Relaxed point defects in Ag6SrO4 (Pnna)

Each is one defect in a periodic cell, named by the atoms that it adds and removes. Nearby atoms may have rearranged, and its site needn't be the most stable one. Unless it was free, the lattice is the bulk crystal's, which may come from another functional.

One O vacancy (Ag48O31Sr8, charge +2), relaxed in r2SCAN:
87
Lattice="-6.4974 0 8.9368 6.4974 0 8.9368 0 12.459 0" pbc="T T T"
Ag 0.016 12.367 0.049
O -0.292 4.739 0.69
O 0.576 11.075 1.612
Ag 0.612 3.083 2.2
Ag -1.445 7.807 2.362
Ag -1.327 10.86 2.464
Sr 1.635 0.006 3.436
O -0.286 1.507 3.714
Ag 0.494 9.05 3.998
Ag 2.729 3.283 4.105
Ag -3.116 6.3 4.426
Ag 2.964 6.313 4.4
Ag -0.101 6.388 4.392
Ag -0.458 3.272 4.801
Ag -2.694 9.198 4.777
O -3.55 1.521 5.188
O 2.968 1.53 5.213
O 0.306 10.931 5.162
Sr -1.6 0.03 5.539
O -0.545 4.957 5.982
O -2.639 7.542 6.02
O 3.721 7.472 5.958
Ag -4.557 10.937 6.52
Ag 1.893 10.981 6.536
Ag 1.354 1.514 6.57
Ag -0.547 9.368 6.638
Ag -2.606 3.097 6.681
Ag 3.827 3.111 6.718
Ag 1.356 4.715 6.85
Ag 1.827 7.729 6.812
Ag -4.633 7.765 6.784
O -0.583 1.311 7.407
O 3.825 11.149 7.391
O -2.647 11.153 7.368
Sr 4.845 6.253 7.843
Sr -1.598 6.194 7.862
O -3.544 4.714 8.166
O 2.954 4.732 8.211
O 0.258 7.76 8.174
Ag -2.734 9.457 8.548
Ag -0.488 3.003 8.597
Ag 6.006 2.953 8.566
Ag 3.719 9.463 8.578
Ag -3.239 12.438 8.922
Ag 3.244 12.451 8.931
Ag 0 0.019 8.957
Ag -3.734 2.952 9.271
Ag 2.775 2.994 9.335
Ag 0.449 9.511 9.273
Ag -6.077 9.326 9.499
O -0.327 4.745 9.741
O -2.961 7.725 9.693
O 3.597 7.72 9.677
Sr -4.835 6.155 9.831
Sr 1.642 6.231 9.991
O -3.855 1.264 10.46
O 2.681 1.282 10.481
O 0.608 11.173 10.494
Ag 4.691 4.843 11.021
Ag -1.312 7.714 11.007
Ag -1.967 4.743 11.091
Ag 2.554 9.368 11.143
Ag 0.557 3.123 11.185
Ag -3.768 9.317 11.166
Ag -1.918 1.494 11.31
Ag 4.604 1.499 11.317
Ag -1.325 10.955 11.328
O -3.99 4.975 11.825
O 2.783 5.009 11.867
O 0.616 7.524 11.864
Sr 1.624 0.03 12.351
O -0.312 1.507 12.672
O -2.958 10.929 12.653
O 3.532 10.958 12.664
Ag 2.78 3.287 13.03
Ag 0.471 9.184 13.095
Ag 0.028 6.235 13.399
Ag -0.507 3.253 13.777
Ag -2.814 9.209 13.789
O 0.278 10.934 14.191
Sr -1.617 0.019 14.486
O -0.584 4.964 14.931
Ag 1.371 1.497 15.515
Ag -0.569 9.422 15.743
Ag 1.337 4.696 15.76
O -0.538 1.212 16.388
O 0.305 7.709 17.183

One O vacancy (Ag48O31Sr8, charge +1, atomic moments summing to 0.9 μB), relaxed in r2SCAN:
87
Lattice="-6.4974 0 8.9368 6.4974 0 8.9368 0 12.459 0" pbc="T T T"
Ag 0.021 12.377 0.033
O -0.297 4.731 0.687
O 0.583 11.104 1.607
Ag 0.614 3.09 2.196
Ag -1.405 7.787 2.352
Ag -1.347 10.909 2.432
Sr 1.632 12.453 3.431
O -0.283 1.506 3.715
Ag 0.444 9.046 3.979
Ag 2.731 3.276 4.102
Ag -3.161 6.276 4.442
Ag 3.017 6.285 4.424
Ag -0.105 6.404 4.381
Ag -0.458 3.276 4.797
Ag -2.721 9.2 4.793
O -3.538 1.518 5.191
O 2.968 1.525 5.215
O 0.313 10.93 5.155
Sr -1.598 0.015 5.529
O -0.551 4.963 5.973
O -2.653 7.534 6.031
O 3.757 7.473 5.976
Ag -4.56 10.945 6.54
Ag 1.891 10.964 6.537
Ag 1.353 1.511 6.573
Ag -0.554 9.356 6.634
Ag -2.604 3.114 6.678
Ag 3.823 3.117 6.715
Ag 1.355 4.725 6.836
Ag 1.849 7.728 6.823
Ag -4.626 7.758 6.808
O -0.591 1.311 7.402
O 3.823 11.148 7.392
O -2.636 11.154 7.376
Sr -1.599 6.203 7.858
Sr 4.849 6.244 7.861
O -3.548 4.727 8.178
O 2.945 4.729 8.21
O 0.266 7.753 8.184
Ag 6.003 2.949 8.561
Ag -0.49 3.002 8.596
Ag -2.733 9.457 8.558
Ag 3.733 9.461 8.585
Ag -3.237 12.439 8.925
Ag 3.239 12.446 8.935
Ag 0 0.021 8.951
Ag -3.727 2.953 9.267
Ag 2.758 2.985 9.326
Ag 0.459 9.509 9.276
Ag -6.071 9.355 9.472
O -0.323 4.748 9.732
O -2.968 7.719 9.694
O 3.607 7.715 9.687
Sr -4.859 6.17 9.861
Sr 1.645 6.238 9.989
O -3.847 1.267 10.466
O 2.672 1.279 10.486
O 0.602 11.179 10.492
Ag 4.675 4.812 11.038
Ag -1.323 7.72 11.013
Ag -1.963 4.744 11.075
Ag 2.584 9.363 11.149
Ag 0.564 3.133 11.19
Ag -3.793 9.318 11.174
Ag -1.915 1.502 11.314
Ag 4.607 1.498 11.308
Ag -1.331 10.951 11.325
O -3.972 4.966 11.823
O 2.74 4.989 11.859
O 0.611 7.528 11.859
Sr 1.623 0.026 12.355
O -0.313 1.506 12.678
O -2.953 10.931 12.661
O 3.527 10.969 12.672
Ag 2.774 3.276 13.028
Ag 0.479 9.194 13.086
Ag 0.02 6.239 13.397
Ag -0.511 3.256 13.779
Ag -2.782 9.199 13.787
O 0.287 10.945 14.189
Sr -1.622 0.009 14.487
O -0.588 4.966 14.935
Ag 1.38 1.497 15.515
Ag 1.351 4.707 15.745
Ag -0.567 9.413 15.73
O -0.54 1.219 16.368
O 0.299 7.707 17.173

One Ag vacancy (Ag47O32Sr8, charge -1), relaxed in r2SCAN:
87
Lattice="-6.4974 0 8.9368 6.4974 0 8.9368 0 12.459 0" pbc="T T T"
O -0.334 4.735 0.704
O 0.673 11.128 1.611
Ag -1.33 7.738 2.087
Ag 0.584 3.117 2.229
Ag -1.299 10.94 2.374
O 0.62 7.572 2.912
Sr 1.66 0.062 3.518
O -0.282 1.526 3.782
Ag 2.805 3.247 4.002
Ag 0.514 9.245 4.142
Ag -3.214 6.228 4.51
Ag 0.018 6.294 4.463
Ag -2.746 9.2 4.809
Ag -0.482 3.295 4.854
O -3.587 1.421 5.14
O 3.008 1.514 5.108
O 0.338 10.988 5.262
Sr -1.574 0.036 5.54
O -0.606 5.022 5.997
O -2.634 7.539 6.048
O 3.832 7.503 6.008
Ag -4.585 10.926 6.537
Ag 1.944 10.909 6.599
Ag 3.364 2.9 6.697
Ag -0.627 9.341 6.71
Ag -2.622 2.981 6.766
Ag -4.61 7.729 6.825
Ag 1.89 7.744 6.844
Ag 1.295 4.793 6.869
O -2.634 11.113 7.348
O -0.914 1.403 7.408
O 3.888 11.146 7.403
Sr 4.869 6.156 7.829
Sr -1.626 6.226 7.913
O 2.969 4.61 8.135
O 0.313 7.728 8.244
O -3.547 4.748 8.254
Ag -0.469 3.009 8.587
Ag 5.96 2.959 8.555
Ag 3.774 9.441 8.571
Ag -2.775 9.458 8.576
Ag -0.174 0.127 8.887
Ag -3.261 12.431 8.896
Ag -6.408 12.422 8.988
Ag 3.344 12.407 8.989
Ag -3.762 2.977 9.326
Ag -6.007 9.471 9.293
Ag 0.502 9.531 9.273
Ag 2.78 2.947 9.379
O -0.241 4.75 9.708
O -2.965 7.718 9.688
O 3.575 7.679 9.655
Sr -4.9 6.232 9.969
Sr 1.654 6.223 10.013
O 0.547 11.274 10.375
O -3.87 1.249 10.463
O 2.719 1.234 10.518
Ag -1.876 4.75 11.038
Ag -1.353 7.76 11.041
Ag 4.608 4.725 11.054
Ag 2.659 9.337 11.142
Ag 0.585 3.106 11.205
Ag -3.862 9.394 11.167
Ag -1.89 1.487 11.261
Ag -1.353 10.985 11.276
Ag 4.633 1.493 11.356
O -3.842 4.982 11.814
O 0.616 7.538 11.825
O 2.675 4.95 11.904
Sr 1.61 12.439 12.324
O 3.548 10.933 12.614
O -0.299 1.493 12.671
O -2.92 10.97 12.678
Ag 0.493 9.224 13.014
Ag 2.754 3.241 13.089
Ag -3.255 6.245 13.376
Ag 0.065 6.251 13.387
Ag -0.532 3.241 13.798
Ag -2.738 9.199 13.751
O 0.294 10.961 14.128
Sr -1.619 0.029 14.478
O -0.501 4.974 14.926
Ag 1.359 1.467 15.486
Ag -0.59 9.341 15.621
Ag 1.417 4.691 15.766
O -0.537 1.218 16.376
O 0.262 7.719 17.11

One Sr vacancy (Ag48O32Sr7, charge -2), loosely relaxed in r2SCAN:
87
Lattice="-6.4974 0 8.9368 6.4974 0 8.9368 0 12.459 0" pbc="T T T"
O -0.358 4.892 0.695
O 0.447 11.095 1.361
Ag -1.345 7.766 2.1
Ag -1.346 10.961 2.424
Ag 1.108 1.407 2.575
O 0.58 7.548 2.925
O -0.518 1.4 3.805
Ag 2.74 3.26 4.175
Ag 0.509 9.196 4.179
Ag 0.001 6.24 4.446
Ag -3.197 6.186 4.458
Ag -0.479 3.252 4.709
Ag -2.748 9.182 4.796
O -3.56 1.451 5.193
O 3.084 1.678 5.466
O 0.167 10.776 5.47
Sr -1.609 12.403 5.539
O -0.58 4.912 5.959
O -2.577 7.483 5.987
O 3.838 7.542 5.961
Ag 1.329 1.511 6.538
Ag 1.922 10.948 6.537
Ag -2.575 3.177 6.604
Ag -4.62 10.898 6.585
Ag 3.97 3.245 6.793
Ag 1.378 4.719 6.786
Ag -4.535 7.708 6.778
Ag 1.877 7.733 6.783
Ag -0.718 9.205 6.795
O -0.605 1.273 7.369
O -2.679 11.02 7.414
O 3.853 11.183 7.373
Sr -1.59 6.195 7.895
Sr 4.845 6.258 7.894
O -3.577 4.813 8.077
O 2.905 4.807 8.249
O 0.353 7.645 8.25
Ag -0.492 2.965 8.554
Ag 3.743 9.49 8.557
Ag 6.082 3.062 8.721
Ag -2.829 9.392 8.72
Ag 3.212 0.005 8.912
Ag 6.467 0.094 8.902
Ag -3.214 12.358 8.896
Ag 0.035 12.452 8.909
Ag -3.713 3.074 9.158
Ag -6.025 9.384 9.163
Ag 2.716 3.008 9.283
Ag 0.539 9.446 9.281
O -2.884 7.564 9.633
O -0.29 4.71 9.673
O 3.545 7.744 9.674
Sr 1.628 6.227 10.012
Sr -4.869 6.228 10.051
O -3.689 1.362 10.288
O 2.556 1.293 10.441
O 0.693 11.164 10.435
Ag -1.895 4.691 11.038
Ag 4.626 4.719 11.032
Ag -1.368 7.74 11.029
Ag 4.543 1.533 11.212
Ag 0.596 3.077 11.151
Ag 2.654 9.375 11.154
Ag -1.29 10.919 11.212
Ag -1.9 1.49 11.359
Ag -4.353 11.052 11.52
O -3.822 4.909 11.86
O 2.662 4.91 11.86
O 0.593 7.547 11.86
Sr 1.624 12.455 12.366
O -0.293 1.478 12.687
O 3.543 10.974 12.686
O -2.724 11.055 12.745
Ag 2.746 3.205 13.025
Ag 0.504 9.25 13.027
Ag -3.242 6.215 13.384
Ag -0.046 6.269 13.393
Ag -2.76 9.202 13.649
Ag -0.497 3.272 13.73
O 0.314 11.004 14.131
Sr -1.636 0.053 14.481
O -0.666 4.971 14.92
Ag 1.375 1.558 15.522
Ag -0.666 9.275 15.547
Ag 1.29 4.742 15.713
O -0.564 1.431 16.355
O 0.333 7.643 17.019

One interstitial O atom (Ag48O33Sr8, charge -2), loosely relaxed in r2SCAN:
89
Lattice="-6.4974 0 8.9368 6.4974 0 8.9368 0 12.459 0" pbc="T T T"
O 0.502 1.866 1.447
O 0.691 11.067 1.546
Ag -1.38 7.751 2.026
Ag -1.247 10.935 2.398
Ag 0.558 3.733 2.618
O 0.575 7.486 2.822
Sr 1.593 0.346 3.144
O -0.424 1.317 4.147
Ag 2.905 3.356 4.093
Ag 0.505 9.119 4.102
Ag 0 6.139 4.318
Ag -2.731 9.147 4.78
Ag -0.592 3.132 5.008
O 2.985 1.58 5.162
O -3.539 1.433 5.346
O 0.24 10.783 5.304
Sr -1.626 12.345 5.629
O -0.578 4.974 5.939
O 3.81 7.636 5.93
O -2.665 7.441 5.953
Ag 1.385 1.458 6.529
Ag -4.685 10.915 6.639
Ag 1.888 10.963 6.553
Ag 3.853 3.088 6.726
Ag -4.639 7.724 6.703
Ag -0.625 9.235 6.717
Ag 1.331 4.716 6.806
Ag 1.867 7.737 6.793
Ag -2.737 2.996 6.884
O -2.698 10.986 7.381
O 3.799 11.236 7.408
O -0.481 1.155 7.499
Sr -1.654 6.144 7.841
Sr 4.788 6.262 7.798
O -3.58 4.686 8.19
O 2.882 4.744 8.204
O 0.278 7.649 8.19
Ag 3.698 9.514 8.547
Ag -0.435 2.901 8.604
Ag 5.903 3.072 8.564
Ag -2.787 9.329 8.565
Ag -2.981 12.318 8.948
Ag -6.423 12.406 8.893
Ag 3.3 0.037 9.03
Ag 0.167 12.358 9.035
Ag -6.046 9.475 9.184
Ag -4.245 2.852 9.256
Ag 2.771 2.959 9.319
Ag 0.482 9.412 9.309
O 6.029 4.965 9.539
O -0.316 4.718 9.608
O 3.498 7.738 9.611
O -2.929 7.609 9.654
Sr -4.912 6.251 9.847
Sr 1.595 6.216 9.956
O -3.286 1.21 10.421
O 2.721 1.318 10.607
O 0.712 11.042 10.599
Ag -1.932 4.685 10.935
Ag 4.507 4.758 10.959
Ag 4.89 1.616 11.077
Ag -1.39 7.768 11.068
Ag 2.659 9.397 11.142
Ag -3.933 9.533 11.082
Ag 0.695 3.204 11.226
Ag -1.337 10.938 11.305
Ag -1.548 1.478 11.389
O 2.563 4.833 11.846
O -3.841 5.031 11.793
O 0.622 7.569 11.794
Sr 1.732 -0.001 12.414
O -3.011 11.101 12.62
O 3.624 10.931 12.665
O -0.108 1.507 12.857
Ag 0.504 9.235 13.027
Ag 2.846 3.166 13.107
Ag 0.023 6.299 13.34
Ag -3.233 6.363 13.293
Ag 3.197 6.143 13.369
Ag -2.846 9.324 13.667
Ag -0.446 3.306 13.81
O 0.275 10.981 14.128
Sr -1.648 0.032 14.452
O -0.599 5.062 14.881
Ag 1.287 1.476 15.564
Ag -0.713 9.348 15.553
Ag 1.318 4.739 15.759
O -0.673 1.291 16.327
O 0.249 7.74 17

One interstitial O atom (Ag48O33Sr8, charge -1, atomic moments summing to 0.9 μB), loosely relaxed in r2SCAN:
89
Lattice="-6.4974 0 8.9368 6.4974 0 8.9368 0 12.459 0" pbc="T T T"
O -0.449 4.943 0.62
O 0.68 11.081 1.534
O 0.54 1.898 1.552
Ag -1.379 7.754 2.036
Ag -1.524 1.599 2.106
Ag -1.258 10.909 2.387
Ag 0.561 3.835 2.659
O 0.569 7.48 2.845
Sr 1.597 0.282 3.205
O -0.502 1.312 4.051
Ag 2.92 3.346 4.076
Ag 0.516 9.133 4.097
Ag -0.009 6.149 4.352
Ag -2.733 9.14 4.781
Ag -0.637 3.117 4.979
O 2.963 1.571 5.152
O -3.543 1.436 5.349
O 0.259 10.819 5.274
Sr -1.647 12.324 5.616
O -0.577 4.938 5.944
O 3.811 7.635 5.932
O -2.662 7.435 5.956
Ag 1.368 1.468 6.519
Ag -4.68 10.905 6.624
Ag 1.89 10.97 6.552
Ag 3.823 3.09 6.717
Ag -4.634 7.717 6.706
Ag -0.607 9.244 6.697
Ag 1.33 4.708 6.814
Ag 1.871 7.735 6.796
Ag -2.746 2.948 6.924
O -2.701 10.997 7.382
O 3.795 11.242 7.412
O -0.505 1.178 7.467
Sr -1.658 6.133 7.84
Sr 4.794 6.266 7.798
O -3.574 4.619 8.241
O 2.896 4.721 8.199
O 0.272 7.654 8.18
Ag 5.898 3.085 8.547
Ag 3.7 9.515 8.549
Ag -0.424 2.899 8.609
Ag -2.774 9.33 8.555
Ag -3.014 12.327 8.937
Ag -6.447 12.394 8.881
Ag 3.318 0.038 9.032
Ag 0.15 12.382 9.004
Ag -6.038 9.474 9.187
Ag -4.29 2.828 9.322
Ag 2.79 2.954 9.335
Ag 0.48 9.421 9.296
O -0.299 4.709 9.614
O -2.917 7.609 9.643
O 3.507 7.739 9.613
Sr -4.908 6.28 9.855
Sr 1.596 6.23 9.956
O -3.358 1.206 10.425
O 2.831 1.321 10.632
O 0.699 11.076 10.559
Ag -1.914 4.695 10.941
Ag 4.501 4.775 10.955
Ag -1.385 7.767 11.062
Ag 2.648 9.384 11.143
Ag -3.92 9.522 11.073
Ag 0.699 3.226 11.236
Ag -1.578 1.518 11.341
Ag -1.324 10.958 11.298
O 2.568 4.831 11.847
O -3.828 5.032 11.788
O 0.617 7.567 11.804
Sr 1.725 0.001 12.398
O -2.992 11.096 12.602
O 3.615 10.923 12.66
O -0.137 1.511 12.82
Ag 0.497 9.239 13.024
Ag 2.822 3.182 13.134
Ag -3.231 6.362 13.297
Ag 3.194 6.145 13.371
Ag 0.032 6.294 13.355
Ag -2.836 9.321 13.663
Ag -0.453 3.3 13.811
O 0.275 10.987 14.124
Sr -1.651 0.03 14.447
O -0.57 5.046 14.901
Ag 1.277 1.466 15.553
Ag -0.708 9.342 15.554
Ag 1.345 4.723 15.779
O -0.672 1.303 16.338
O 0.257 7.74 17.004

One interstitial Ag atom (Ag49O32Sr8, charge +1), relaxed in r2SCAN:
89
Lattice="-6.4974 0 8.9368 6.4974 0 8.9368 0 12.459 0" pbc="T T T"
O -0.327 4.793 0.835
O 0.448 11.309 1.577
Ag -1.408 7.725 2.154
Ag 0.507 3.18 2.337
Ag -1.555 10.915 2.285
O 0.56 7.523 2.927
Sr 1.594 0.053 3.478
O -0.377 1.495 3.767
Ag 0.518 9.243 4.048
Ag 2.748 3.304 4.104
Ag -0.012 6.23 4.471
Ag -2.784 9.156 4.849
Ag -0.557 3.219 4.911
O 2.966 1.511 5.124
O 0.339 10.967 5.191
O -3.581 1.472 5.308
Sr -1.635 12.404 5.477
O -0.586 4.946 6.021
O -2.736 7.451 6.009
O 3.896 7.589 6.022
Ag -4.569 10.948 6.485
Ag -0.546 9.292 6.625
Ag 1.934 10.929 6.566
Ag 1.527 1.543 6.668
Ag 3.911 3.184 6.675
Ag -2.765 3.117 6.767
Ag 1.383 4.74 6.795
Ag 1.941 7.732 6.817
Ag -4.649 7.741 6.873
O -0.478 1.146 7.375
O 3.872 11.158 7.416
O -2.696 11.236 7.457
Sr -1.658 6.191 7.865
Sr 4.861 6.267 7.909
O 0.291 7.667 8.113
O -3.622 4.739 8.234
O 2.953 4.751 8.195
Ag -0.365 2.966 8.462
Ag -2.635 9.437 8.505
Ag 5.982 3.068 8.632
Ag 3.725 9.479 8.637
Ag -2.293 0.906 8.694
Ag 0.303 12.288 8.862
Ag 3.236 12.457 8.944
Ag 6.169 0.163 9.024
Ag -4.215 11.575 9.198
Ag 2.736 2.976 9.257
Ag 0.486 9.387 9.261
Ag -3.912 3.016 9.379
Ag -6.152 9.505 9.41
O -0.313 4.692 9.621
O -2.916 7.718 9.651
O 3.509 7.707 9.702
Sr 1.596 6.193 9.981
Sr -4.877 6.271 10.017
O -3.832 1.209 10.421
O 2.595 1.295 10.471
O 0.695 11.04 10.511
Ag -1.896 4.715 11.007
Ag -1.329 7.707 11.031
Ag 0.571 3.084 11.142
Ag 4.521 4.731 11.071
Ag -3.777 9.344 11.12
Ag 2.554 9.271 11.221
Ag 4.529 1.531 11.324
Ag -1.291 10.951 11.274
Ag -1.969 1.506 11.417
O 2.561 4.868 11.861
O -3.808 5.004 11.875
O 0.609 7.511 11.868
Sr 1.603 12.446 12.365
O -2.948 10.991 12.578
O -0.304 1.492 12.68
O 3.498 10.947 12.76
Ag 2.7 3.203 13.09
Ag 0.439 9.187 13.083
Ag -0.023 6.228 13.413
Ag 3.145 6.169 13.41
Ag -3.193 6.286 13.413
Ag -0.48 3.272 13.743
Ag -2.74 9.256 13.729
O 0.271 10.967 14.148
Sr -1.637 0.01 14.462
O -0.656 4.946 14.958
Ag 1.258 1.507 15.544
Ag -0.622 9.375 15.68
Ag 1.287 4.753 15.788
O -0.726 1.416 16.316
O 0.271 7.77 17.203

One interstitial Sr atom (Ag48O32Sr9, charge +2), loosely relaxed in r2SCAN:
89
Lattice="-6.4974 0 8.9368 6.4974 0 8.9368 0 12.459 0" pbc="T T T"
O -0.272 4.636 0.676
O 0.553 11.14 1.667
Ag -1.402 7.692 2.145
Ag 0.51 3.128 2.3
Ag -1.309 10.892 2.634
O 0.553 7.445 2.941
Sr 1.625 0.002 3.623
O -0.355 1.447 3.715
Ag 2.74 3.329 4.121
Ag 0.523 9.123 4.142
Ag -0.049 6.141 4.467
Ag -2.766 9.151 4.842
Ag -0.551 3.166 4.877
O -3.516 1.557 5.16
O 3.04 1.551 5.186
O 0.214 10.909 5.196
Sr -1.681 12.431 5.574
O -0.648 4.87 6.033
O -2.642 7.476 6.025
O 3.895 7.581 6.033
Ag -4.529 10.881 6.361
Ag 1.5 1.599 6.612
Ag 1.753 10.875 6.625
Ag 3.912 3.232 6.677
Ag -0.655 9.24 6.689
Ag -2.757 3.12 6.762
Ag 1.35 4.751 6.753
Ag 1.903 7.712 6.76
Ag -4.56 7.719 6.887
O -0.436 1.158 7.395
O 3.699 11.293 7.398
O -2.949 11.502 7.628
Sr -1.642 6.198 7.892
Sr 4.892 6.262 7.89
O 2.956 4.804 8.115
O 0.295 7.658 8.118
O -3.582 4.739 8.234
Ag -0.318 2.998 8.47
Ag 3.589 9.469 8.488
Ag 6.051 2.804 8.59
Ag -2.795 9.655 8.589
Ag 2.954 0.257 8.816
Ag 0.253 12.202 8.84
Ag -2.154 0.941 8.856
Ag 5.375 11.583 8.921
Sr -4.868 12.44 8.946
Ag 2.754 3.095 9.26
Ag 0.5 9.364 9.269
Ag -3.76 3.097 9.479
Ag -6.012 9.369 9.485
O -2.975 7.829 9.616
O -0.281 4.707 9.653
O 3.537 7.755 9.661
Sr -4.873 6.235 10.013
Sr 1.627 6.231 9.951
O 2.541 1.437 10.499
O 0.694 11.02 10.509
O -3.795 1.311 10.581
Ag 4.613 4.728 10.961
Ag -1.363 7.734 10.966
Ag -1.842 4.763 11.066
Ag 0.596 3.123 11.168
Ag -3.766 9.337 11.235
Ag 2.651 9.322 11.181
Ag 4.524 1.502 11.297
Ag -1.281 10.936 11.319
Ag -1.929 1.534 11.545
O 2.692 4.982 11.803
O 0.559 7.472 11.808
O -3.793 5.012 11.866
Sr 1.628 12.455 12.303
O -2.903 11.011 12.666
O -0.246 1.496 12.763
O 3.497 10.95 12.775
Ag 2.792 3.314 13.008
Ag 0.458 9.136 13.02
Ag -0.027 6.204 13.365
Ag 3.271 6.242 13.368
Ag -3.195 6.31 13.401
Ag -0.476 3.293 13.768
Ag -2.706 9.289 13.82
O 0.266 10.897 14.104
Sr -1.564 0.029 14.519
O -0.618 4.967 14.956
Ag 1.293 1.575 15.309
Ag -0.495 9.354 15.707
Ag 1.303 4.74 15.819
O -0.285 0.951 16.575
O 0.324 7.73 17.175

O in place of one Ag atom (Ag47O33Sr8, charge +1), loosely relaxed in r2SCAN:
88
Lattice="-6.4974 0 8.9368 6.4974 0 8.9368 0 12.459 0" pbc="T T T"
O -0.24 4.76 0.813
O 0.468 11.253 1.478
Ag -1.385 7.829 2.111
Ag 0.643 3.117 2.237
Ag -1.452 10.969 2.309
O 0.547 7.559 2.866
Ag 1.81 9.179 3.025
Sr 1.647 0.075 3.227
O -0.312 1.481 3.688
Ag 2.807 3.269 4.103
Ag 0.062 6.273 4.403
O 0.327 9.839 4.401
Ag -3.231 6.216 4.513
Ag -0.465 3.224 4.794
Ag -2.847 9.172 4.813
O 2.979 1.461 5.127
O 0.562 11.127 5.087
O -3.516 1.442 5.179
Sr -1.653 12.335 5.51
O -0.449 4.946 5.928
O -2.569 7.504 6.045
O 4.023 7.54 6.124
Ag -0.371 8.639 6.113
Ag 1.378 1.449 6.475
Ag -4.624 10.917 6.545
Ag -2.611 3.017 6.693
Ag 3.907 3.061 6.697
Ag 1.955 10.921 6.709
Ag 1.482 4.697 6.777
Ag 2.105 7.73 6.97
Ag -4.447 7.775 6.958
O -0.55 1.225 7.314
O -2.695 11.048 7.404
O 3.971 11.177 7.423
Sr -1.473 6.085 7.793
Sr 4.981 6.187 7.941
O 0.319 7.701 8.082
O 3.02 4.724 8.201
O -3.493 4.82 8.179
Ag -0.439 2.909 8.528
Ag 6.071 3.037 8.581
Ag 3.848 9.49 8.622
Ag -3.224 0.056 8.81
Ag 3.276 0 8.94
Ag 6.432 0.086 8.881
Ag -2.994 9.617 8.919
Ag -0.009 12.396 8.88
Ag 0.386 9.465 9.166
Ag 2.79 2.975 9.285
Ag -3.678 3.068 9.263
Ag -6.039 9.526 9.268
O -0.277 4.674 9.634
O 3.52 7.717 9.683
Sr -4.806 6.246 10.004
Sr 1.634 6.192 10.01
O -3.749 1.347 10.373
O 2.608 1.287 10.462
O -3.463 8.29 10.484
O 0.447 11.099 10.461
Ag -1.85 4.773 11.033
Ag 0.628 3.074 11.144
Ag 4.628 4.756 11.081
Ag 2.556 9.34 11.113
Ag -1.544 7.859 11.165
Ag -1.526 10.873 11.233
Ag -1.865 1.48 11.295
Ag 4.564 1.503 11.29
O 0.455 7.508 11.737
O 2.676 4.949 11.896
O -3.762 5.015 11.921
Sr 1.577 12.409 12.288
O -3.253 10.655 12.434
O -0.3 1.477 12.666
O 3.482 10.919 12.657
Ag 2.774 3.223 13.046
Ag 0.435 9.191 12.968
Ag -0.02 6.217 13.329
Ag -3.134 6.239 13.515
Ag -0.456 3.256 13.738
Ag -2.634 9.185 13.801
O 0.281 10.936 14.091
Sr -1.589 0.008 14.485
O -0.519 4.952 14.925
Ag 1.374 1.498 15.473
Ag -0.515 9.263 15.615
Ag 1.43 4.753 15.723
O -0.6 1.393 16.258
O 0.402 7.704 17.164

O in place of one Ag atom (Ag47O33Sr8, charge -1), loosely relaxed in r2SCAN:
88
Lattice="-6.4974 0 8.9368 6.4974 0 8.9368 0 12.459 0" pbc="T T T"
O -0.225 4.728 0.781
O 0.479 11.248 1.502
Ag 0.627 3.079 2.241
Ag -1.357 7.779 2.159
Ag -1.432 10.929 2.357
O 0.594 7.577 2.879
Ag 1.86 9.262 3.105
Sr 1.529 12.44 3.408
O -0.37 1.537 3.716
Ag 2.762 3.253 4.146
Ag 0.085 6.371 4.469
O -0.037 10.615 4.709
Ag -0.513 3.303 4.799
Ag -2.84 9.155 4.782
O -3.577 1.426 5.176
O 2.914 1.478 5.22
O 0.651 11.662 5.614
Sr -1.693 12.346 5.563
O -0.476 5.014 5.948
O -2.69 7.453 5.948
O 4.102 7.496 6.072
Ag -0.244 8.937 6.082
Ag 1.282 1.559 6.555
Ag -4.654 10.956 6.569
Ag -2.651 3.017 6.686
Ag 3.89 3.062 6.717
Ag 1.436 4.725 6.805
Ag -4.577 7.718 6.865
Ag 2.161 7.711 6.856
Ag 2.032 10.793 6.974
O -0.67 1.312 7.391
O 4.174 11.087 7.47
O -2.771 11.178 7.482
Sr -1.596 6.222 7.816
O 0.35 7.757 7.899
Sr 4.977 6.171 7.962
O -3.49 4.688 8.129
O 2.992 4.726 8.227
Ag -0.5 3 8.558
Ag 6.05 2.993 8.575
Ag 3.893 9.425 8.691
Ag -2.781 9.456 8.651
Ag 6.439 0.054 8.87
Ag -0.101 12.448 8.919
Ag -3.371 0.019 8.986
Ag 3.412 12.394 8.972
Ag 0.405 9.476 9.08
Ag 2.756 2.944 9.275
Ag -3.737 2.991 9.289
Ag -5.934 9.491 9.346
O -2.823 7.602 9.55
O -0.287 4.744 9.652
O 3.548 7.654 9.72
Sr 1.642 6.187 9.989
Sr -4.789 6.273 10.042
O 2.608 1.231 10.428
O 0.438 11.078 10.417
O -3.925 1.34 10.523
Ag -1.866 4.727 11.044
Ag -1.324 7.742 10.957
Ag 0.596 3.059 11.137
Ag 4.64 4.694 11.071
Ag 2.504 9.299 11.119
Ag -1.533 10.821 11.215
Ag -1.962 1.483 11.297
Ag 4.532 1.492 11.306
O 2.64 4.866 11.814
O 0.602 7.527 11.832
O -3.783 4.964 11.919
Sr 1.541 12.393 12.267
O -0.348 1.463 12.633
O -3.118 10.812 12.61
O 3.427 10.898 12.616
Ag 2.735 3.187 13.028
Ag 0.431 9.211 13.042
Ag 0.013 6.231 13.389
Ag 3.211 6.153 13.371
Ag -3.104 6.222 13.461
Ag -0.504 3.24 13.722
Ag -2.589 9.165 13.779
O 0.281 10.997 14.097
Sr -1.68 12.423 14.426
O -0.567 4.921 14.938
Ag 1.302 1.493 15.454
Ag 1.386 4.698 15.736
Ag -0.533 9.337 15.699
O -0.67 1.356 16.245
O 0.374 7.696 17.215
